Relaxed point defects in Ti3SiC2 (P63/mmc)

Each is one defect in a periodic cell, named by the atoms that it adds and removes. Nearby atoms may have rearranged, and its site needn't be the most stable one. Unless it was free, the lattice is the bulk crystal's, which may come from another functional.

S in place of one C atom (C35SSi18Ti54), relaxed in r2SCAN:
108
Lattice="-9.2022 0 0 4.6011 -7.9694 0 0 0 17.6797" pbc="T T T"
Ti -1.534 -7.966 0.007
Ti 1.539 -7.966 0.007
Ti 0.003 -5.311 0.011
Ti -7.666 -2.655 0.011
Ti -4.598 -2.658 0.007
Ti -1.531 -2.655 0.011
C -3.066 -7.082 1.279
C 0.003 -7.082 1.286
C 3.071 -7.082 1.279
C -4.599 -4.427 1.279
C -1.532 -4.427 1.284
C 1.537 -4.427 1.284
C -6.133 -1.77 1.286
C -3.064 -1.77 1.286
C 0.002 -1.768 1.284
Ti -4.599 -6.197 2.382
Ti -1.533 -6.196 2.389
Ti 1.538 -6.196 2.389
Ti -6.132 -3.543 2.388
Ti -3.065 -3.543 2.389
Ti 0.003 -3.54 2.394
Ti -7.668 -0.882 2.388
Ti -4.599 -0.884 2.388
Ti -1.53 -0.882 2.389
Si -4.599 -7.957 4.414
Si -6.123 -5.317 4.414
Si -3.076 -5.318 4.414
Si 0.002 -5.318 4.413
Si -7.66 -2.651 4.413
Si -4.599 -2.651 4.412
Si -1.537 -2.652 4.413
Si -6.129 -0.001 4.412
Si -3.07 -0.001 4.412
Ti -4.599 -6.197 6.444
Ti -1.527 -6.204 6.428
Ti 1.531 -6.204 6.428
Ti -6.129 -3.533 6.429
Ti -3.069 -3.533 6.428
Ti 0.002 -3.541 6.419
Ti -7.658 -0.885 6.429
Ti -4.599 -0.884 6.441
Ti -1.54 -0.885 6.428
C -3.059 -7.086 7.546
C 0.002 -7.085 7.548
C 3.063 -7.086 7.546
C -4.599 -4.419 7.546
C -1.521 -4.42 7.536
C 1.525 -4.42 7.536
C -6.131 -1.769 7.548
C -3.067 -1.769 7.548
C 0.002 -1.782 7.536
Ti -2.982 -5.263 8.786
Ti 0.002 -5.315 8.829
Ti 2.985 -5.263 8.786
Ti -7.664 -2.654 8.829
Ti -1.535 -2.654 8.829
Ti -4.599 -2.647 8.83
Ti 0.002 -0.096 8.786
Ti -6.126 -0.003 8.83
Ti -3.072 -0.003 8.83
C -1.52 -6.196 10.119
C 1.524 -6.196 10.118
C -6.139 -3.531 10.119
C -3.059 -3.531 10.119
C 0.002 -3.541 10.108
C -7.661 -0.895 10.119
C -4.599 -0.884 10.103
C -1.537 -0.895 10.118
S -4.599 -6.197 10.168
Ti 0.002 -7.083 11.223
Ti -1.517 -4.418 11.226
Ti 1.521 -4.418 11.226
Ti -6.132 -1.77 11.223
Ti -3.066 -1.77 11.223
Ti 0.002 -1.786 11.226
Ti -2.935 -7.158 11.352
Ti 2.938 -7.158 11.352
Ti -4.599 -4.275 11.352
Si -3.009 -5.279 13.278
Si 0.002 -5.285 13.27
Si 3.013 -5.278 13.278
Si -1.509 -2.669 13.27
Si 1.513 -2.669 13.27
Si -4.598 -2.522 13.285
Si -6.017 -0.065 13.285
Si -3.177 -0.064 13.285
Si 0.003 -0.064 13.278
Ti -3.055 -7.088 15.27
Ti 0.003 -7.081 15.317
Ti 3.06 -7.088 15.27
Ti -4.598 -4.415 15.27
Ti -1.526 -4.423 15.311
Ti 1.531 -4.423 15.311
Ti -6.133 -1.77 15.317
Ti -3.064 -1.77 15.317
Ti 0.002 -1.776 15.311
C -4.599 -6.197 16.375
C -1.534 -6.198 16.406
C 1.539 -6.198 16.406
C -6.13 -3.543 16.405
C -3.067 -3.543 16.406
C 0.003 -3.541 16.421
C -7.667 -0.881 16.405
C -4.599 -0.884 16.423
C -1.531 -0.881 16.406
Ti -4.598 -7.963 17.674
Ti -6.128 -5.314 17.674
Ti -3.069 -5.314 17.674
